Relaxed structures: Pm-3m HoMg(100) on Cmc21 Y3GaO6(110)

8 cells of HoMg(100) on 3 of Y3GaO6(110), with [011] along [001]; the film is strained by +1.4% and −0.3% in the plane and −0.5% along its normal. The learned potential PET-MAD placed the film on the substrate, for up to three pairs of terminations. DFT then relaxed up to 6 Å on each side of the interface, with the rest of the substrate held and the rest of the film rigid, and the same atoms of each slab alone.

The interface (18 Ga, 32 Ho, 32 Mg, 108 O and 54 Y atoms), relaxed in r2SCAN+rVV10:
244
Lattice="5.3959 0 0 0 21.22 0 0 0 50.4" pbc="T T F"
O 1.513 6.768 7.624
O 1.513 13.842 7.624
O 1.513 20.915 7.624
O 1.373 2.819 7.867
Y 2.256 4.748 7.905
O 1.373 9.892 7.867
Y 2.256 11.822 7.905
O 1.373 16.965 7.867
Y 2.256 18.895 7.905
Ga 2.205 1.254 8.356
Ga 2.205 8.328 8.356
Ga 2.205 15.401 8.356
O 3.992 1.378 8.686
O 3.992 8.451 8.686
O 3.992 15.525 8.686
O 3.93 4.736 9.169
O 3.93 11.809 9.169
O 3.93 18.882 9.169
Y 5.176 6.663 9.281
Y 5.176 13.736 9.281
Y 5.176 20.81 9.281
O 1.176 4.93 9.727
O 1.176 12.003 9.727
O 1.176 19.077 9.727
Y 5.353 3.001 9.814
Y 5.353 10.075 9.814
Y 5.353 17.148 9.814
O 1.268 1.089 10.045
O 1.268 8.162 10.045
O 1.268 15.235 10.045
O 3.994 6.801 11.178
O 3.994 13.874 11.178
O 3.994 20.948 11.178
Y 2.69 4.803 11.342
Y 2.69 11.876 11.342
Y 2.69 18.95 11.342
O 3.917 2.923 11.551
O 3.917 9.997 11.551
O 3.917 17.07 11.551
O 1.214 3.186 11.851
O 1.214 10.259 11.851
O 1.214 17.332 11.851
Y 2.436 1.34 11.952
Y 2.436 8.414 11.952
Y 2.436 15.487 11.952
O 1.395 6.394 12.567
O 1.395 13.467 12.567
O 1.395 20.541 12.567
Ga 4.977 6.576 12.728
Ga 4.977 13.649 12.728
Ga 4.977 20.723 12.728
O 4.008 5.096 13.332
O 4.008 12.169 13.332
O 4.008 19.242 13.332
Y 5.145 3.146 13.456
Y 5.145 10.22 13.456
Y 5.145 17.293 13.456
O 4.201 0.837 13.792
O 4.201 7.91 13.792
O 4.201 14.984 13.792
O 1.503 1.512 14.331
O 1.503 8.586 14.331
O 1.503 15.659 14.331
Y 2.447 6.276 14.667
Y 2.447 13.35 14.667
Y 2.447 20.423 14.667
O 1.31 4.327 14.791
O 1.31 11.4 14.791
O 1.31 18.474 14.791
Ga 2.279 2.847 15.395
Ga 2.279 9.92 15.395
Ga 2.279 16.993 15.395
O 4.099 3.04 15.549
O 4.099 10.113 15.549
O 4.099 17.186 15.549
Y 5.145 1.023 16.118
Y 5.145 8.097 16.118
Y 5.145 15.17 16.118
O 3.918 6.235 16.287
O 3.918 13.309 16.287
O 3.918 20.382 16.287
O 1.22 6.527 16.519
O 1.22 13.6 16.519
O 1.22 20.673 16.519
Y 0 4.613 16.803
Y 0 11.686 16.803
Y 0 18.759 16.803
O 1.31 2.587 16.972
O 1.31 9.661 16.972
O 1.31 16.734 16.972
O 4.008 1.337 18.046
O 4.008 8.41 18.046
O 4.008 15.483 18.046
Y 2.698 6.385 18.216
Y 2.698 13.458 18.216
Y 2.698 20.531 18.216
O 3.918 4.471 18.499
O 3.918 11.544 18.499
O 3.918 18.617 18.499
O 1.22 4.762 18.732
O 1.22 11.836 18.732
O 1.22 18.909 18.732
Y 2.447 2.901 18.9
Y 2.447 9.974 18.9
Y 2.447 17.047 18.9
O 1.402 0.884 19.47
O 1.402 7.958 19.47
O 1.402 15.031 19.47
Ga 4.977 1.077 19.624
Ga 4.977 8.151 19.624
Ga 4.977 15.224 19.624
O 4.008 6.67 20.228
O 4.008 13.744 20.228
O 4.008 20.817 20.228
Y 5.145 4.721 20.352
Y 5.145 11.794 20.352
Y 5.145 18.868 20.352
O 4.201 2.412 20.688
O 4.201 9.485 20.688
O 4.201 16.558 20.688
O 1.503 3.087 21.226
O 1.503 10.16 21.226
O 1.503 17.234 21.226
Y 2.447 0.778 21.563
Y 2.447 7.851 21.563
Y 2.447 14.924 21.563
O 1.31 5.902 21.686
O 1.31 12.975 21.686
O 1.31 20.049 21.686
Ga 2.272 4.407 22.265
Ga 2.282 11.493 22.285
Ga 2.28 18.571 22.259
O 4.086 18.756 22.43
O 4.083 4.597 22.497
O 4.102 11.674 22.465
Y 5.148 9.685 23.024
Y 5.157 16.744 23.048
O 3.952 14.856 23.14
Y 5.13 2.598 23.184
O 3.914 7.837 23.172
O 3.887 0.815 23.251
O 1.21 8.095 23.412
O 1.245 15.138 23.39
O 1.236 1.056 23.489
Y 5.393 6.195 23.659
Y 0.031 13.269 23.671
Y 5.385 20.357 23.678
O 1.248 18.336 23.781
O 1.312 4.186 23.857
O 1.374 11.174 23.889
O 4.074 9.919 25.026
O 4.028 16.983 24.976
Y 2.668 7.986 25.075
Y 2.726 15.075 25.076
O 3.824 20.127 25.243
Y 2.66 0.84 25.272
O 4.133 2.865 25.304
O 3.874 6.069 25.297
O 3.932 13.156 25.369
O 1.266 13.335 25.63
O 1.127 20.44 25.65
Y 2.465 4.422 25.735
O 1.173 6.37 25.677
Y 2.374 18.453 25.694
Y 2.541 11.526 25.814
O 1.413 16.43 26.05
O 1.417 9.473 26.613
Ga 5.167 17.077 26.576
O 1.582 2.474 26.674
Ga 4.972 9.691 26.663
Ga 5.005 2.74 27.036
Y 5.003 6.367 27.111
O 3.816 8.243 27.145
Y 5.159 13.508 27.114
Y 4.926 20.062 27.087
O 4.238 0.921 27.4
O 4.389 11.289 27.425
O 4.327 15.487 27.385
O 2.921 19.163 27.724
O 3.156 4.806 27.9
Ho 2.252 8.773 28.646
Ho 1.824 3.165 28.77
Ho 4.573 16.275 29.37
Ho 4.391 0.9 29.541
Ho 2.064 19.062 29.549
Ho 4.396 4.878 29.641
Ho 4.7 11.228 29.568
Ho 2.064 13.65 29.853
Mg 4.821 8.228 30.934
Mg 1.774 5.946 31.115
Mg 2.01 10.879 31.324
Mg 4.722 19.127 31.304
Mg 1.779 0.572 31.353
Mg 1.926 16.372 31.391
Mg 4.759 13.769 31.473
Mg 4.8 2.91 31.739
Ho 2.05 3.251 33.101
Ho 4.632 5.808 33.228
Ho 2.031 8.364 33.199
Ho 4.716 10.98 33.172
Ho 2.019 13.628 33.234
Ho 4.663 16.442 33.192
Ho 1.992 19.042 33.253
Ho 4.612 0.349 33.36
Mg 1.983 0.445 35.091
Mg 4.681 3.098 35.091
Mg 1.983 5.75 35.091
Mg 4.681 8.403 35.091
Mg 1.983 11.055 35.091
Mg 4.681 13.708 35.091
Mg 1.983 16.36 35.091
Mg 4.681 19.013 35.091
Ho 4.681 0.445 36.963
Ho 1.983 3.098 36.963
Ho 4.681 5.75 36.963
Ho 1.983 8.403 36.963
Ho 4.681 11.055 36.963
Ho 1.983 13.708 36.963
Ho 4.681 16.36 36.963
Ho 1.983 19.013 36.963
Mg 1.985 0.445 38.842
Mg 4.683 3.098 38.842
Mg 1.985 5.75 38.842
Mg 4.683 8.403 38.842
Mg 1.985 11.055 38.842
Mg 4.683 13.708 38.842
Mg 1.985 16.36 38.842
Mg 4.683 19.013 38.842
Ho 4.682 0.444 40.759
Ho 1.984 3.096 40.759
Ho 4.682 5.748 40.759
Ho 1.984 8.401 40.759
Ho 4.682 11.053 40.759
Ho 1.984 13.706 40.759
Ho 4.682 16.358 40.759
Ho 1.984 19.011 40.759
Mg 1.986 0.444 42.719
Mg 4.684 3.096 42.719
Mg 1.986 5.749 42.719
Mg 4.684 8.401 42.719
Mg 1.986 11.054 42.719
Mg 4.684 13.706 42.719
Mg 1.986 16.359 42.719
Mg 4.684 19.011 42.719

The strained slab of Pm-3m HoMg(100) alone (32 Ho and 32 Mg atoms), relaxed in r2SCAN+rVV10:
64
Lattice="5.3959 0 0 0 21.22 0 0 0 26.88" pbc="T T F"
Ho 4.917 0.365 6.942
Ho 2.219 3.018 6.942
Ho 4.917 5.67 6.942
Ho 2.219 8.323 6.942
Ho 4.917 10.975 6.942
Ho 2.219 13.628 6.942
Ho 4.917 16.28 6.942
Ho 2.219 18.933 6.942
Mg 2.219 0.365 8.723
Mg 4.917 3.018 8.723
Mg 2.219 5.67 8.723
Mg 4.917 8.323 8.723
Mg 2.219 10.975 8.723
Mg 4.917 13.628 8.723
Mg 2.219 16.28 8.723
Mg 4.917 18.933 8.723
Ho 4.916 0.365 10.567
Ho 2.218 3.018 10.567
Ho 4.916 5.67 10.567
Ho 2.218 8.323 10.567
Ho 4.916 10.975 10.567
Ho 2.218 13.628 10.567
Ho 4.916 16.28 10.567
Ho 2.218 18.933 10.567
Mg 2.218 0.365 12.454
Mg 4.916 3.018 12.454
Mg 2.218 5.67 12.454
Mg 4.916 8.323 12.454
Mg 2.218 10.975 12.454
Mg 4.916 13.628 12.454
Mg 2.218 16.28 12.454
Mg 4.916 18.933 12.454
Ho 4.916 0.365 14.325
Ho 2.218 3.018 14.325
Ho 4.916 5.67 14.325
Ho 2.218 8.323 14.325
Ho 4.916 10.975 14.325
Ho 2.218 13.628 14.325
Ho 4.916 16.28 14.325
Ho 2.218 18.933 14.325
Mg 2.22 0.365 16.204
Mg 4.918 3.018 16.204
Mg 2.22 5.67 16.204
Mg 4.918 8.323 16.204
Mg 2.22 10.975 16.204
Mg 4.918 13.628 16.204
Mg 2.22 16.28 16.204
Mg 4.918 18.933 16.204
Ho 4.917 0.364 18.122
Ho 2.219 3.016 18.122
Ho 4.917 5.669 18.122
Ho 2.219 8.321 18.122
Ho 4.917 10.974 18.122
Ho 2.219 13.626 18.122
Ho 4.917 16.279 18.122
Ho 2.219 18.931 18.122
Mg 2.221 0.364 20.081
Mg 4.919 3.017 20.081
Mg 2.221 5.669 20.081
Mg 4.919 8.322 20.081
Mg 2.221 10.974 20.081
Mg 4.919 13.627 20.081
Mg 2.221 16.279 20.081
Mg 4.919 18.932 20.081

The interface (18 Ga, 32 Ho, 32 Mg, 108 O and 54 Y atoms), relaxed in r2SCAN+rVV10:
244
Lattice="5.3959 0 0 0 21.22 0 0 0 48" pbc="T T F"
O 1.513 6.768 6.528
O 1.513 13.842 6.528
O 1.513 20.915 6.528
O 1.373 2.819 6.771
Y 2.256 4.748 6.809
O 1.373 9.892 6.771
Y 2.256 11.822 6.809
O 1.373 16.965 6.771
Y 2.256 18.895 6.809
Ga 2.205 1.254 7.26
Ga 2.205 8.328 7.26
Ga 2.205 15.401 7.26
O 3.992 1.378 7.59
O 3.992 8.451 7.59
O 3.992 15.525 7.59
O 3.93 4.736 8.073
O 3.93 11.809 8.073
O 3.93 18.882 8.073
Y 5.176 6.663 8.185
Y 5.176 13.736 8.185
Y 5.176 20.81 8.185
O 1.176 4.93 8.631
O 1.176 12.003 8.631
O 1.176 19.077 8.631
Y 5.353 3.001 8.718
Y 5.353 10.075 8.718
Y 5.353 17.148 8.718
O 1.268 1.089 8.949
O 1.268 8.162 8.949
O 1.268 15.235 8.949
O 3.994 6.801 10.082
O 3.994 13.874 10.082
O 3.994 20.948 10.082
Y 2.69 4.803 10.246
Y 2.69 11.876 10.246
Y 2.69 18.95 10.246
O 3.917 2.923 10.455
O 3.917 9.997 10.455
O 3.917 17.07 10.455
O 1.214 3.186 10.755
O 1.214 10.259 10.755
O 1.214 17.332 10.755
Y 2.436 1.34 10.856
Y 2.436 8.414 10.856
Y 2.436 15.487 10.856
O 1.395 6.394 11.47
O 1.395 13.467 11.47
O 1.395 20.541 11.47
Ga 4.977 6.576 11.632
Ga 4.977 13.649 11.632
Ga 4.977 20.723 11.632
O 4.008 5.096 12.236
O 4.008 12.169 12.236
O 4.008 19.242 12.236
Y 5.145 3.146 12.36
Y 5.145 10.22 12.36
Y 5.145 17.293 12.36
O 4.201 0.837 12.696
O 4.201 7.91 12.696
O 4.201 14.984 12.696
O 1.503 1.512 13.235
O 1.503 8.586 13.235
O 1.503 15.659 13.235
Y 2.447 6.276 13.571
Y 2.447 13.35 13.571
Y 2.447 20.423 13.571
O 1.31 4.327 13.695
O 1.31 11.4 13.695
O 1.31 18.474 13.695
Ga 2.279 2.847 14.299
Ga 2.279 9.92 14.299
Ga 2.279 16.993 14.299
O 4.099 3.04 14.453
O 4.099 10.113 14.453
O 4.099 17.186 14.453
Y 5.145 1.023 15.022
Y 5.145 8.097 15.022
Y 5.145 15.17 15.022
O 3.918 6.235 15.191
O 3.918 13.309 15.191
O 3.918 20.382 15.191
O 1.22 6.527 15.423
O 1.22 13.6 15.423
O 1.22 20.673 15.423
Y 0 4.613 15.707
Y 0 11.686 15.707
Y 0 18.759 15.707
O 1.31 2.587 15.876
O 1.31 9.661 15.876
O 1.31 16.734 15.876
O 4.008 1.337 16.95
O 4.008 8.41 16.95
O 4.008 15.483 16.95
Y 2.698 6.385 17.12
Y 2.698 13.458 17.12
Y 2.698 20.531 17.12
O 3.918 4.471 17.403
O 3.918 11.544 17.403
O 3.918 18.617 17.403
O 1.22 4.762 17.636
O 1.22 11.836 17.636
O 1.22 18.909 17.636
Y 2.447 2.901 17.804
Y 2.447 9.974 17.804
Y 2.447 17.047 17.804
O 1.402 0.884 18.374
O 1.402 7.958 18.374
O 1.402 15.031 18.374
Ga 4.977 1.077 18.528
Ga 4.977 8.151 18.528
Ga 4.977 15.224 18.528
O 4.008 6.67 19.132
O 4.008 13.744 19.132
O 4.008 20.817 19.132
Y 5.145 4.721 19.256
Y 5.145 11.794 19.256
Y 5.145 18.868 19.256
O 4.201 2.412 19.592
O 4.201 9.485 19.592
O 4.201 16.558 19.592
O 1.503 3.087 20.13
O 1.503 10.16 20.13
O 1.503 17.234 20.13
Y 2.447 0.778 20.467
Y 2.447 7.851 20.467
Y 2.447 14.924 20.467
O 1.31 5.902 20.59
O 1.31 12.975 20.59
O 1.31 20.049 20.59
Ga 2.263 4.423 21.153
Ga 2.288 11.495 21.176
Ga 2.293 18.561 21.187
O 4.069 4.592 21.368
O 4.103 11.687 21.358
O 4.109 18.763 21.359
Y 5.153 16.727 21.907
Y 5.121 2.591 21.954
Y 5.157 9.688 21.969
O 3.937 14.889 22.046
O 3.94 0.7 22.092
O 3.919 7.846 22.076
O 1.242 8.118 22.324
O 1.232 15.171 22.331
O 1.255 1.031 22.405
Y 5.388 6.26 22.562
Y 0.025 13.251 22.604
Y 0.059 20.304 22.626
O 1.225 4.138 22.686
O 1.345 11.267 22.758
O 1.362 18.303 22.785
O 3.946 2.832 23.944
O 4.045 9.923 23.914
O 4.061 17.003 23.853
Y 2.806 0.798 24.033
Y 2.721 15.022 23.992
Y 2.694 8.029 24.096
O 3.909 6.058 24.195
O 3.924 13.179 24.225
O 3.939 20.188 24.264
Y 2.425 4.53 24.469
O 1.199 6.383 24.531
O 1.234 13.395 24.615
O 1.26 20.435 24.641
Y 2.531 11.486 24.691
Y 2.54 18.518 24.72
O 1.427 9.61 25.233
O 1.452 16.523 25.409
Ga 5.035 9.706 25.54
Ga 5.021 16.75 25.472
Ga 4.674 2.915 25.72
O 0.853 3.832 25.893
Y 5.095 6.024 26.049
O 3.965 15.321 26.033
O 4.173 1.199 26.134
O 4.228 8.1 26.064
Y 5.104 13.426 26.107
O 4.35 11.324 26.224
Y 5.119 20.404 26.168
O 4.359 18.289 26.253
O 3.58 4.281 26.413
Mg 2.322 15.787 27.255
Mg 1.943 3.891 27.646
Mg 3.924 8.044 28.045
Mg 4.027 1.415 28.223
Mg 3.984 11.445 28.178
Mg 4.273 18.004 28.254
Mg 1.399 9.735 28.476
Mg 1.866 20.261 28.577
Ho 4.311 4.417 29.967
Ho 1.489 12.515 30.008
Ho 4.281 14.985 29.984
Ho 1.457 6.958 30.074
Ho 1.642 17.508 30.146
Ho 1.532 1.804 30.214
Ho 4.453 20.33 30.356
Ho 4.201 9.649 30.534
Mg 1.603 4.414 32.038
Mg 4.227 12.413 32.023
Mg 1.589 14.969 32.041
Mg 4.296 17.601 32.034
Mg 1.695 20.269 32.013
Mg 4.239 1.811 32.052
Mg 4.214 6.938 32.057
Mg 1.532 9.725 32.051
Ho 1.575 1.734 33.885
Ho 4.273 4.387 33.885
Ho 1.575 7.039 33.885
Ho 4.273 9.692 33.885
Ho 1.575 12.344 33.885
Ho 4.273 14.997 33.885
Ho 1.575 17.649 33.885
Ho 4.273 20.302 33.885
Mg 4.273 1.734 35.757
Mg 1.575 4.387 35.757
Mg 4.273 7.039 35.757
Mg 1.575 9.692 35.757
Mg 4.273 12.344 35.757
Mg 1.575 14.997 35.757
Mg 4.273 17.649 35.757
Mg 1.575 20.302 35.757
Ho 1.574 1.734 37.666
Ho 4.272 4.386 37.666
Ho 1.574 7.039 37.666
Ho 4.272 9.691 37.666
Ho 1.574 12.344 37.666
Ho 4.272 14.996 37.666
Ho 1.574 17.649 37.666
Ho 4.272 20.301 37.666
Mg 4.276 1.736 39.568
Mg 1.578 4.388 39.568
Mg 4.276 7.041 39.568
Mg 1.578 9.693 39.568
Mg 4.276 12.346 39.568
Mg 1.578 14.998 39.568
Mg 4.276 17.651 39.568
Mg 1.578 20.303 39.568
Ho 1.578 1.733 41.41
Ho 4.276 4.386 41.41
Ho 1.578 7.038 41.41
Ho 4.276 9.691 41.41
Ho 1.578 12.343 41.41
Ho 4.276 14.996 41.41
Ho 1.578 17.648 41.41
Ho 4.276 20.301 41.41

The strained slab of Pm-3m HoMg(100) alone (32 Ho and 32 Mg atoms), relaxed in r2SCAN+rVV10:
64
Lattice="5.3959 0 0 0 21.22 0 0 0 26.88" pbc="T T F"
Mg 4.297 1.74 6.838
Mg 1.596 4.388 6.84
Mg 4.296 7.045 6.84
Mg 1.6 9.696 6.841
Mg 4.296 12.349 6.84
Mg 1.597 14.996 6.843
Mg 4.295 17.643 6.829
Mg 1.598 20.315 6.837
Ho 1.599 1.737 8.819
Ho 4.295 4.391 8.82
Ho 1.597 7.043 8.821
Ho 4.298 9.696 8.822
Ho 1.597 12.347 8.823
Ho 4.295 14.999 8.822
Ho 1.597 17.655 8.817
Ho 4.295 20.305 8.817
Mg 4.296 1.738 10.702
Mg 1.597 4.39 10.702
Mg 4.295 7.043 10.703
Mg 1.599 9.696 10.704
Mg 4.295 12.348 10.704
Mg 1.597 15.002 10.701
Mg 4.295 17.654 10.702
Mg 1.597 20.306 10.701
Ho 1.597 1.738 12.565
Ho 4.295 4.391 12.565
Ho 1.597 7.043 12.565
Ho 4.295 9.696 12.565
Ho 1.597 12.348 12.565
Ho 4.295 15.001 12.565
Ho 1.597 17.653 12.565
Ho 4.295 20.306 12.565
Mg 4.295 1.738 14.437
Mg 1.597 4.391 14.437
Mg 4.295 7.043 14.437
Mg 1.597 9.696 14.437
Mg 4.295 12.348 14.437
Mg 1.597 15.001 14.437
Mg 4.295 17.653 14.437
Mg 1.597 20.306 14.437
Ho 1.595 1.738 16.346
Ho 4.293 4.39 16.346
Ho 1.595 7.043 16.346
Ho 4.293 9.695 16.346
Ho 1.595 12.348 16.346
Ho 4.293 15 16.346
Ho 1.595 17.653 16.346
Ho 4.293 20.305 16.346
Mg 4.297 1.74 18.248
Mg 1.599 4.393 18.248
Mg 4.297 7.045 18.248
Mg 1.599 9.697 18.248
Mg 4.297 12.35 18.248
Mg 1.599 15.002 18.248
Mg 4.297 17.655 18.248
Mg 1.599 20.308 18.248
Ho 1.599 1.737 20.09
Ho 4.297 4.39 20.09
Ho 1.599 7.042 20.09
Ho 4.297 9.695 20.09
Ho 1.599 12.347 20.09
Ho 4.297 15 20.09
Ho 1.599 17.652 20.09
Ho 4.297 20.305 20.09
